Relaxed structures from a DFT study of atomic Ni adsorbed on Al/Ni-terminated NiAl(110) precovered with 2.4 Ni(Cp) per nm²

They can include metastable forms and reference structures, such as a clean host or a free molecule. Learned potentials proposed many of the starting structures, and made any amorphous part.

A slab (Al56C20H20Ni61), relaxed in rev-vdW-DF2 with the first 56 atoms held:
157
Lattice="14.112 0 0 -4.704 11.6418 0 0 0 22.5" pbc="T T F"
Ni 0 0 6
Ni 7.056 0 6
Al 4.704 0.832 6
Al 11.76 0.832 6
Ni 2.352 1.663 6
Ni 9.408 1.663 6
Al 0 2.495 6
Al 7.056 2.495 6
Ni 4.704 3.326 6
Ni 11.76 3.326 6
Al 2.352 4.158 6
Al 9.408 4.158 6
Ni 0 4.989 6
Ni 7.056 4.989 6
Al -2.352 5.821 6
Al 4.704 5.821 6
Ni 2.352 6.652 6
Ni 9.408 6.652 6
Al 0 7.484 6
Al 7.056 7.484 6
Ni -2.352 8.316 6
Ni 4.704 8.316 6
Al 2.352 9.147 6
Al 9.408 9.147 6
Ni 0 9.979 6
Ni 7.056 9.979 6
Al -2.352 10.81 6
Al 4.704 10.81 6
Ni 3.528 0 8.037
Ni 10.584 0 8.037
Al 1.176 0.832 8.037
Al 8.232 0.832 8.037
Ni 5.88 1.663 8.037
Ni 12.936 1.663 8.037
Al 3.528 2.495 8.037
Al 10.584 2.495 8.037
Ni 1.176 3.326 8.037
Ni 8.232 3.326 8.037
Al -1.176 4.158 8.037
Al 5.88 4.158 8.037
Ni 3.528 4.989 8.037
Ni 10.584 4.989 8.037
Al 1.176 5.821 8.037
Al 8.232 5.821 8.037
Ni -1.176 6.652 8.037
Ni 5.88 6.652 8.037
Al 3.528 7.484 8.037
Al 10.584 7.484 8.037
Ni 1.176 8.316 8.037
Ni 8.232 8.316 8.037
Al -1.176 9.147 8.037
Al 5.88 9.147 8.037
Ni -3.528 9.979 8.037
Ni 3.528 9.979 8.037
Al 1.176 10.81 8.037
Al 8.232 10.81 8.037
Ni 2.372 1.666 10.049
Al 0.016 2.51 10.03
Al 7.082 2.525 10.047
Ni 11.746 3.304 10.047
Al 2.35 4.158 10.038
Ni 0.016 5.013 10.048
Ni 7.065 5.02 10.041
Al 11.744 5.809 10.021
Ni 2.326 6.651 10.049
Ni 9.384 6.66 10.045
Al 2.355 9.16 10.029
Al 9.416 9.164 10.031
Al -2.36 10.799 10.036
Al 4.692 10.801 10.033
Ni 7.035 0.009 10.053
Ni 14.094 0.001 10.06
Al 4.696 0.818 10.102
Al 11.759 0.827 10.113
Ni 9.429 1.675 10.055
Ni 4.689 3.31 10.06
Al 9.401 4.155 10.064
Al 4.692 5.811 10.051
Al -0.002 7.498 10.119
Al 7.052 7.5 10.111
Ni -2.339 8.316 10.058
Ni 4.727 8.302 10.08
Ni -0.003 9.979 10.092
Ni 7.059 9.986 10.092
Ni 5.979 1.708 11.962
Ni 13.065 1.749 11.989
Ni 1.214 3.357 11.966
Ni 8.259 3.383 12.032
Ni 3.459 4.966 11.966
Ni 10.59 4.964 11.961
Ni -1.309 6.562 11.984
Ni 5.775 6.607 12.033
Ni 8.334 8.437 11.998
Ni 1.284 8.453 12.012
Ni -3.534 9.982 11.974
Ni 3.494 9.998 11.968
Ni -1.285 11.517 12.008
Ni 5.753 11.56 11.995
Al 5.835 4.117 12.134
Al -1.165 4.152 12.149
Al 1.189 0.839 12.166
Al 8.234 0.854 12.158
Al 3.529 2.446 12.245
Al 1.146 5.867 12.247
Al 8.295 5.894 12.184
Al 3.502 7.491 12.157
Al 10.582 7.492 12.165
Al 10.607 2.464 12.271
Al -1.154 9.068 12.319
Al 5.855 9.133 12.275
Al 1.136 10.889 12.336
Al 8.2 10.887 12.307
Ni 4.657 0.926 13.807
Ni 11.741 0.874 13.793
Ni 0.026 7.407 13.793
Ni 7.022 7.669 13.822
Ni 6.776 5.348 13.883
H 4.064 3.411 15.172
H 0.731 4.97 15.224
C 4.332 2.368 15.329
H 6.578 2.42 15.314
C 0.424 6.006 15.349
C 5.661 1.845 15.42
H -1.818 5.868 15.384
C -0.921 6.48 15.447
H 9.704 6.6 15.436
H 2.385 7.104 15.434
H 9.419 0.943 15.495
C 10.507 0.942 15.508
H 2.333 1.347 15.476
C 3.419 1.278 15.495
C 12.709 1.655 15.506
C 11.35 2.099 15.482
H -0.523 2.293 15.486
H 11.015 3.135 15.462
C 1.298 7.133 15.47
C 12.707 0.225 15.553
C 5.568 0.437 15.648
C 8.625 6.629 15.577
C -0.88 7.897 15.634
C 0.495 8.298 15.646
H 6.296 10.396 15.564
H 8.885 11.231 15.597
C 6.639 11.428 15.551
C 4.179 0.088 15.689
C 7.778 5.482 15.708
C 7.844 7.81 15.711
C 6.428 5.964 15.849
C 6.468 7.412 15.836
H -1.745 8.544 15.764
H 8.242 8.816 15.837
H 0.871 9.308 15.769
H -0.937 10.739 15.847
H 1.707 11.405 15.784
H 8.132 4.469 15.896
H 5.631 8.05 16.117
H 5.566 5.377 16.172

A slab (Al56C20H20Ni61), relaxed in rev-vdW-DF2 with the first 56 atoms held:
157
Lattice="14.112 0 0 -4.704 11.6418 0 0 0 22.5" pbc="T T F"
Ni 0 0 6
Ni 7.056 0 6
Al 4.704 0.832 6
Al 11.76 0.832 6
Ni 2.352 1.663 6
Ni 9.408 1.663 6
Al 0 2.495 6
Al 7.056 2.495 6
Ni 4.704 3.326 6
Ni 11.76 3.326 6
Al 2.352 4.158 6
Al 9.408 4.158 6
Ni 0 4.989 6
Ni 7.056 4.989 6
Al -2.352 5.821 6
Al 4.704 5.821 6
Ni 2.352 6.652 6
Ni 9.408 6.652 6
Al 0 7.484 6
Al 7.056 7.484 6
Ni -2.352 8.316 6
Ni 4.704 8.316 6
Al 2.352 9.147 6
Al 9.408 9.147 6
Ni 0 9.979 6
Ni 7.056 9.979 6
Al -2.352 10.81 6
Al 4.704 10.81 6
Ni 3.528 0 8.037
Ni 10.584 0 8.037
Al 1.176 0.832 8.037
Al 8.232 0.832 8.037
Ni 5.88 1.663 8.037
Ni 12.936 1.663 8.037
Al 3.528 2.495 8.037
Al 10.584 2.495 8.037
Ni 1.176 3.326 8.037
Ni 8.232 3.326 8.037
Al -1.176 4.158 8.037
Al 5.88 4.158 8.037
Ni 3.528 4.989 8.037
Ni 10.584 4.989 8.037
Al 1.176 5.821 8.037
Al 8.232 5.821 8.037
Ni -1.176 6.652 8.037
Ni 5.88 6.652 8.037
Al 3.528 7.484 8.037
Al 10.584 7.484 8.037
Ni 1.176 8.316 8.037
Ni 8.232 8.316 8.037
Al -1.176 9.147 8.037
Al 5.88 9.147 8.037
Ni -3.528 9.979 8.037
Ni 3.528 9.979 8.037
Al 1.176 10.81 8.037
Al 8.232 10.81 8.037
Al 11.809 0.882 10.008
Al 7.065 2.499 10.036
Al 2.345 4.137 10.038
Al 9.399 4.143 10.036
Al 0.015 7.495 10.022
Al 7.072 7.506 10.028
Ni -2.372 8.293 10.048
Al 2.346 9.139 10.034
Al 9.403 9.146 10.043
Ni 0.011 9.999 10.05
Al -2.371 10.79 10.026
Al 4.702 0.84 10.132
Ni 2.364 1.657 10.065
Ni 9.421 1.651 10.063
Al 0 2.502 10.056
Ni 4.706 3.321 10.095
Ni 11.763 3.347 10.089
Ni -0.013 4.985 10.056
Ni 7.039 4.988 10.062
Al -2.351 5.816 10.118
Al 4.706 5.808 10.13
Ni 2.377 6.644 10.053
Ni 9.429 6.656 10.055
Ni 4.689 8.297 10.069
Ni 7.061 10.007 10.059
Al 4.665 10.782 10.067
Ni 2.331 11.636 10.071
Ni 9.401 11.635 10.051
Ni 10.661 0.065 11.824
Ni 12.97 1.73 12.024
Ni 6.02 1.784 12.024
Ni 1.164 3.31 11.982
Ni 8.234 3.311 11.977
Ni 3.409 4.837 12.019
Ni 10.461 4.875 12.009
Ni -1.032 6.736 11.984
Ni 6.02 6.767 11.99
Ni 1.198 8.324 11.961
Ni 8.265 8.354 11.974
Ni -3.571 9.938 11.972
Ni 3.391 9.881 12.032
Ni -1.337 11.54 11.991
Al -1.184 9.136 12.144
Al 1.141 0.823 12.175
Al 8.252 0.777 12.199
Al 1.19 5.811 12.168
Al 8.24 5.827 12.167
Al 5.853 9.193 12.17
Al 1.131 10.845 12.25
Al 3.559 2.396 12.319
Al 10.601 2.461 12.338
Al -1.202 4.221 12.295
Al 5.856 4.238 12.313
Al 3.545 7.415 12.255
Al 10.604 7.44 12.261
Al 8.242 10.844 12.283
Ni 4.899 10.902 13.694
Ni 4.725 0.734 13.788
Ni -2.358 5.881 13.783
Ni 4.686 5.887 13.79
Ni 11.689 0.691 13.893
H 3.971 8.31 15.206
H 0.536 9.888 15.203
C 4.299 7.281 15.344
H 6.541 7.451 15.328
H 7.442 9.749 15.324
C 0.307 10.944 15.337
H 7.049 0.248 15.419
C 5.654 6.83 15.417
H -0.27 6.995 15.424
C -2.505 7.208 15.437
H -2.648 8.285 15.381
H -1.94 10.979 15.371
C -0.998 11.518 15.44
C 5.967 0.359 15.463
C 3.447 6.142 15.493
H 2.359 6.151 15.482
C 10.568 6.226 15.503
H 9.499 6.426 15.5
C -1.251 6.526 15.469
C 7.141 10.786 15.46
C 5.771 11.267 15.495
C 3.854 1.283 15.634
C 5.255 1.582 15.645
H 10.652 3.992 15.624
H -0.754 4.343 15.614
C 11.18 4.939 15.576
C -1.51 5.123 15.558
C 5.639 5.415 15.616
C 12.721 0.24 15.662
H 13.807 0.188 15.705
C 10.558 1.054 15.736
H 6.516 4.782 15.73
C 4.271 4.992 15.66
C 11.925 1.421 15.837
H 3.037 1.988 15.767
H 5.708 2.56 15.772
H 3.915 3.978 15.801
H 4.897 10.636 15.774
H 9.703 1.715 15.861
H 12.307 2.413 16.055

A slab (Al56C20H20Ni61), relaxed in rev-vdW-DF2 with the first 56 atoms held:
157
Lattice="14.112 0 0 -4.704 11.6418 0 0 0 22.5" pbc="T T F"
Ni 0 0 6
Ni 7.056 0 6
Al 4.704 0.832 6
Al 11.76 0.832 6
Ni 2.352 1.663 6
Ni 9.408 1.663 6
Al 0 2.495 6
Al 7.056 2.495 6
Ni 4.704 3.326 6
Ni 11.76 3.326 6
Al 2.352 4.158 6
Al 9.408 4.158 6
Ni 0 4.989 6
Ni 7.056 4.989 6
Al -2.352 5.821 6
Al 4.704 5.821 6
Ni 2.352 6.652 6
Ni 9.408 6.652 6
Al 0 7.484 6
Al 7.056 7.484 6
Ni -2.352 8.316 6
Ni 4.704 8.316 6
Al 2.352 9.147 6
Al 9.408 9.147 6
Ni 0 9.979 6
Ni 7.056 9.979 6
Al -2.352 10.81 6
Al 4.704 10.81 6
Ni 3.528 0 8.037
Ni 10.584 0 8.037
Al 1.176 0.832 8.037
Al 8.232 0.832 8.037
Ni 5.88 1.663 8.037
Ni 12.936 1.663 8.037
Al 3.528 2.495 8.037
Al 10.584 2.495 8.037
Ni 1.176 3.326 8.037
Ni 8.232 3.326 8.037
Al -1.176 4.158 8.037
Al 5.88 4.158 8.037
Ni 3.528 4.989 8.037
Ni 10.584 4.989 8.037
Al 1.176 5.821 8.037
Al 8.232 5.821 8.037
Ni -1.176 6.652 8.037
Ni 5.88 6.652 8.037
Al 3.528 7.484 8.037
Al 10.584 7.484 8.037
Ni 1.176 8.316 8.037
Ni 8.232 8.316 8.037
Al -1.176 9.147 8.037
Al 5.88 9.147 8.037
Ni -3.528 9.979 8.037
Ni 3.528 9.979 8.037
Al 1.176 10.81 8.037
Al 8.232 10.81 8.037
Al 4.707 0.821 10.046
Al 11.763 0.825 10.041
Al 2.376 4.166 10.024
Al 9.434 4.175 10.029
Ni 7.042 4.964 10.046
Al -2.35 5.826 10.043
Al 4.704 5.824 10.039
Ni 2.359 6.654 10.041
Ni 9.422 6.679 10.049
Al -0.018 7.473 10.048
Al 7.029 7.471 10.022
Al 2.3 9.125 10.03
Al -2.352 10.824 10.038
Ni 0.002 0.001 10.096
Ni 2.343 1.661 10.06
Ni 9.401 1.664 10.074
Al 0.011 2.487 10.111
Al 7.067 2.472 10.115
Ni 4.74 3.326 10.055
Ni 11.796 3.335 10.053
Ni -0.013 4.972 10.053
Ni -2.377 8.316 10.057
Ni 4.678 8.332 10.067
Al 9.403 9.162 10.13
Ni -0.01 9.98 10.056
Ni 7.061 9.98 10.085
Al 4.727 10.844 10.056
Ni 2.357 11.639 10.089
Ni 3.456 10.009 11.849
Ni 3.527 0.002 11.979
Ni 10.638 0.036 12.037
Ni 5.804 1.536 12.027
Ni 12.865 1.562 12.012
Ni 1.317 3.417 11.981
Ni 8.369 3.389 11.974
Ni 3.572 5.008 11.965
Ni 10.631 5.025 11.97
Ni -1.216 6.628 11.975
Ni 5.836 6.63 11.964
Ni 8.066 8.219 11.983
Ni 1.095 8.267 12.008
Ni -3.401 10.113 12.027
Al 1.178 5.834 12.143
Al 8.234 5.81 12.131
Al 3.559 2.494 12.163
Al 10.617 2.514 12.168
Al 5.907 4.12 12.24
Al 3.498 7.492 12.238
Al 10.554 7.531 12.249
Al -1.182 9.135 12.177
Al 5.836 9.168 12.213
Al 1.165 0.918 12.331
Al -1.144 4.125 12.259
Al 1.163 10.739 12.34
Al 8.269 10.733 12.316
Al 8.24 0.877 12.383
Ni 0.004 2.596 13.812
Ni 7.046 2.625 13.815
Ni 9.405 9.062 13.784
Ni 4.553 10.569 13.789
Ni 2.493 9.078 13.861
H 7.05 5.212 15.139
H -0.558 5.073 15.226
H 4.7 7.645 15.234
H 4.826 3.687 15.348
H 1.965 4.081 15.304
C 7.029 4.139 15.317
H 9.812 6.591 15.263
C 5.851 3.333 15.426
C 1.047 3.507 15.415
C -0.282 4.028 15.36
C 9.613 7.656 15.37
H 7.368 7.763 15.35
C 3.823 8.268 15.394
C 8.326 8.272 15.427
C 12.922 2.935 15.532
H 11.836 3.001 15.539
C 8.163 3.291 15.492
H 9.204 3.605 15.457
H 2.173 6.763 15.495
C 2.49 7.803 15.536
H -2.435 8.538 15.488
C 10.599 8.685 15.496
C 3.829 9.716 15.515
C 0.963 2.096 15.627
C 8.513 9.679 15.592
C 9.923 9.933 15.632
H 1.81 1.422 15.735
C -0.423 1.745 15.697
C 6.26 1.987 15.668
C 7.692 1.962 15.717
H 7.715 10.412 15.684
H -3.711 10.9 15.746
H 5.585 1.144 15.794
C 1.642 8.936 15.77
C 2.451 10.099 15.767
H 4.72 10.309 15.831
H 13.284 0.752 15.86
H 8.322 1.099 15.914
H 0.568 8.906 15.94
H 2.104 11.108 15.955

A slab (Al56C20H20Ni61), relaxed in rev-vdW-DF2 with the first 56 atoms held:
157
Lattice="14.112 0 0 -4.704 11.6418 0 0 0 22.5" pbc="T T F"
Ni 0 0 6
Ni 7.056 0 6
Al 4.704 0.832 6
Al 11.76 0.832 6
Ni 2.352 1.663 6
Ni 9.408 1.663 6
Al 0 2.495 6
Al 7.056 2.495 6
Ni 4.704 3.326 6
Ni 11.76 3.326 6
Al 2.352 4.158 6
Al 9.408 4.158 6
Ni 0 4.989 6
Ni 7.056 4.989 6
Al -2.352 5.821 6
Al 4.704 5.821 6
Ni 2.352 6.652 6
Ni 9.408 6.652 6
Al 0 7.484 6
Al 7.056 7.484 6
Ni -2.352 8.316 6
Ni 4.704 8.316 6
Al 2.352 9.147 6
Al 9.408 9.147 6
Ni 0 9.979 6
Ni 7.056 9.979 6
Al -2.352 10.81 6
Al 4.704 10.81 6
Ni 3.528 0 8.037
Ni 10.584 0 8.037
Al 1.176 0.832 8.037
Al 8.232 0.832 8.037
Ni 5.88 1.663 8.037
Ni 12.936 1.663 8.037
Al 3.528 2.495 8.037
Al 10.584 2.495 8.037
Ni 1.176 3.326 8.037
Ni 8.232 3.326 8.037
Al -1.176 4.158 8.037
Al 5.88 4.158 8.037
Ni 3.528 4.989 8.037
Ni 10.584 4.989 8.037
Al 1.176 5.821 8.037
Al 8.232 5.821 8.037
Ni -1.176 6.652 8.037
Ni 5.88 6.652 8.037
Al 3.528 7.484 8.037
Al 10.584 7.484 8.037
Ni 1.176 8.316 8.037
Ni 8.232 8.316 8.037
Al -1.176 9.147 8.037
Al 5.88 9.147 8.037
Ni -3.528 9.979 8.037
Ni 3.528 9.979 8.037
Al 1.176 10.81 8.037
Al 8.232 10.81 8.037
Al 4.687 0.823 10.038
Al 11.744 0.815 10.046
Ni 4.732 3.335 10.047
Al 2.377 4.184 10.036
Al 9.429 4.169 10.034
Ni 7.047 4.969 10.046
Al 4.702 5.821 10.049
Ni 2.35 6.684 10.044
Ni 9.428 6.675 10.049
Al -0.028 7.466 10.032
Al 7.038 7.469 10.021
Al 2.366 9.176 10.04
Ni 0.002 9.962 10.044
Al -2.349 10.826 10.039
Ni 7.062 0.012 10.094
Ni 14.102 0.001 10.086
Ni 2.326 1.671 10.053
Ni 9.39 1.655 10.064
Al -0.007 2.487 10.114
Al 7.063 2.493 10.099
Ni 11.783 3.329 10.053
Ni -0.005 4.985 10.087
Al -2.35 5.822 10.051
Ni -2.364 8.322 10.089
Ni 4.685 8.32 10.061
Al 9.4 9.158 10.12
Ni 7.052 9.974 10.066
Al 4.702 10.82 10.056
Ni 1.159 8.316 11.867
Ni 3.473 0.048 11.98
Ni 12.821 1.538 12.014
Ni 5.778 1.613 11.983
Ni 1.297 3.412 11.972
Ni 8.35 3.395 11.986
Ni 3.596 4.993 11.987
Ni 10.618 5.012 11.974
Ni -1.224 6.628 11.977
Ni 5.877 6.615 11.966
Ni 8.078 8.218 11.982
Ni 3.548 10.041 11.981
Ni -3.436 10.115 12.007
Ni 5.855 11.631 11.994
Al 3.535 2.513 12.158
Al 10.594 2.497 12.172
Al -1.16 4.114 12.247
Al 1.211 5.825 12.194
Al 8.247 5.809 12.151
Al 3.561 7.475 12.215
Al 10.549 7.528 12.249
Al 5.844 9.143 12.193
Al -1.189 9.183 12.225
Al 1.133 10.839 12.207
Al 1.125 0.921 12.323
Al 8.203 0.895 12.315
Al 5.92 4.126 12.273
Al 8.238 10.73 12.312
Ni 7.033 2.548 13.81
Ni -0.026 2.589 13.799
Ni 9.412 9.072 13.781
Ni 1.877 7.396 13.896
Ni 0.542 9.289 13.912
H 1.96 4.06 15.229
H -0.542 5.092 15.151
C -0.287 4.047 15.314
H 9.93 6.631 15.268
H 4.748 3.227 15.435
C 1.036 3.504 15.371
H 6.842 4.942 15.428
H 7.449 7.714 15.4
C 9.696 7.689 15.372
H -2.383 8.656 15.412
C 5.799 2.95 15.48
C 12.901 2.973 15.519
C 8.107 3.087 15.55
H 11.817 3.057 15.53
C 6.906 3.857 15.474
C 8.389 8.258 15.453
C -3.465 8.756 15.462
H 5.72 0.712 15.569
C 6.316 1.621 15.559
C 7.745 1.704 15.609
C 0.929 2.101 15.62
H 9.119 3.485 15.557
C 8.528 9.673 15.602
C 9.927 9.979 15.605
H 2.42 10.473 15.619
H 8.438 0.87 15.697
H 1.766 1.417 15.74
C -0.462 1.774 15.707
H 3.692 8.128 15.715
C 2.61 8.243 15.684
C 1.923 9.507 15.66
H 7.706 10.378 15.708
H -3.74 10.965 15.696
H 13.229 0.792 15.895
C 1.634 7.219 15.938
C 0.533 9.273 15.936
C 0.358 7.856 16.038
H 1.837 6.186 16.216
H -0.204 10.024 16.226
H -0.58 7.348 16.254

A slab (Al56C20H20Ni60), relaxed in rev-vdW-DF2 with the first 56 atoms held:
156
Lattice="14.112 0 0 -4.704 11.6418 0 0 0 22.5" pbc="T T F"
Ni 0 0 6
Ni 7.056 0 6
Al 4.704 0.832 6
Al 11.76 0.832 6
Ni 2.352 1.663 6
Ni 9.408 1.663 6
Al 0 2.495 6
Al 7.056 2.495 6
Ni 4.704 3.326 6
Ni 11.76 3.326 6
Al 2.352 4.158 6
Al 9.408 4.158 6
Ni 0 4.989 6
Ni 7.056 4.989 6
Al -2.352 5.821 6
Al 4.704 5.821 6
Ni 2.352 6.652 6
Ni 9.408 6.652 6
Al 0 7.484 6
Al 7.056 7.484 6
Ni -2.352 8.316 6
Ni 4.704 8.316 6
Al 2.352 9.147 6
Al 9.408 9.147 6
Ni 0 9.979 6
Ni 7.056 9.979 6
Al -2.352 10.81 6
Al 4.704 10.81 6
Ni 3.528 0 8.037
Ni 10.584 0 8.037
Al 1.176 0.832 8.037
Al 8.232 0.832 8.037
Ni 5.88 1.663 8.037
Ni 12.936 1.663 8.037
Al 3.528 2.495 8.037
Al 10.584 2.495 8.037
Ni 1.176 3.326 8.037
Ni 8.232 3.326 8.037
Al -1.176 4.158 8.037
Al 5.88 4.158 8.037
Ni 3.528 4.989 8.037
Ni 10.584 4.989 8.037
Al 1.176 5.821 8.037
Al 8.232 5.821 8.037
Ni -1.176 6.652 8.037
Ni 5.88 6.652 8.037
Al 3.528 7.484 8.037
Al 10.584 7.484 8.037
Ni 1.176 8.316 8.037
Ni 8.232 8.316 8.037
Al -1.176 9.147 8.037
Al 5.88 9.147 8.037
Ni -3.528 9.979 8.037
Ni 3.528 9.979 8.037
Al 1.176 10.81 8.037
Al 8.232 10.81 8.037
Ni 7.027 -0.001 10.049
Ni 14.083 -0.001 10.05
Al 0.004 2.507 10.037
Al 7.06 2.507 10.037
Al 2.348 4.146 10.037
Al 9.404 4.146 10.037
Ni 2.381 6.654 10.049
Ni 9.437 6.654 10.049
Al 0.022 7.5 10.026
Al 7.078 7.501 10.026
Ni -2.367 8.291 10.047
Ni 4.69 8.291 10.047
Al 2.352 9.147 10.038
Al 9.408 9.147 10.039
Ni 0.014 10.004 10.047
Ni 7.07 10.004 10.047
Al -2.374 10.794 10.026
Al 4.681 10.794 10.026
Al 4.7 0.845 10.124
Al 11.756 0.845 10.125
Ni 2.365 1.662 10.059
Ni 9.421 1.662 10.059
Ni 4.704 3.326 10.092
Ni 11.76 3.326 10.092
Ni -0.014 4.991 10.059
Ni 7.043 4.991 10.059
Al 4.708 5.808 10.125
Al 11.764 5.808 10.124
Ni 5.994 1.799 12.02
Ni 13.052 1.8 12.02
Ni 1.176 3.326 11.974
Ni 8.232 3.327 11.974
Ni 3.412 4.852 12.019
Ni 10.47 4.854 12.02
Ni -1.03 6.745 11.983
Ni 6.028 6.746 11.984
Ni 1.222 8.348 11.965
Ni 8.278 8.348 11.966
Ni -3.575 9.947 11.965
Ni 3.481 9.947 11.965
Ni -1.322 11.549 11.984
Ni 5.731 11.548 11.983
Al -1.176 9.147 12.135
Al 5.88 9.147 12.137
Al 1.154 0.824 12.167
Al 8.209 0.824 12.166
Al 1.197 5.828 12.166
Al 8.254 5.828 12.167
Al 3.553 7.442 12.244
Al 10.609 7.442 12.245
Al 1.15 10.853 12.245
Al 8.206 10.853 12.246
Al 3.553 2.409 12.32
Al 10.608 2.41 12.316
Al -1.201 4.244 12.32
Al 5.855 4.244 12.317
Ni 4.723 0.741 13.792
Ni 11.775 0.742 13.788
Ni -2.371 5.914 13.792
Ni 4.685 5.913 13.788
H -2.984 8.377 15.213
H 4.186 8.384 15.238
H 0.699 9.935 15.212
H 7.602 9.921 15.242
C -2.701 7.334 15.343
H -0.455 7.409 15.339
H -1.857 10.828 15.329
C 0.386 10.969 15.342
C -1.369 6.824 15.422
C 5.72 6.751 15.438
C 4.415 7.327 15.357
H 6.661 7.29 15.369
H 5.108 10.973 15.356
C 7.355 10.975 15.359
C -0.962 11.439 15.417
C 6.04 11.528 15.431
H -0.032 0.312 15.476
H 7.046 0.429 15.484
C 12.997 0.406 15.489
C 5.958 0.454 15.494
C 10.509 6.233 15.49
C 3.458 6.27 15.481
H 9.422 6.291 15.477
H 2.376 6.383 15.461
C 3.776 1.211 15.621
C 10.867 1.299 15.611
C 12.263 1.619 15.644
C 4.17 5.044 15.64
C 5.571 5.341 15.617
C -1.445 5.412 15.623
C 5.149 1.615 15.666
H 2.907 1.854 15.74
H 10.037 1.994 15.722
H 6.388 4.632 15.733
H -0.595 4.744 15.744
C 11.282 5.048 15.662
H 5.519 2.623 15.816
H 12.697 2.606 15.769
H 3.717 4.065 15.761
H 10.881 4.051 15.807
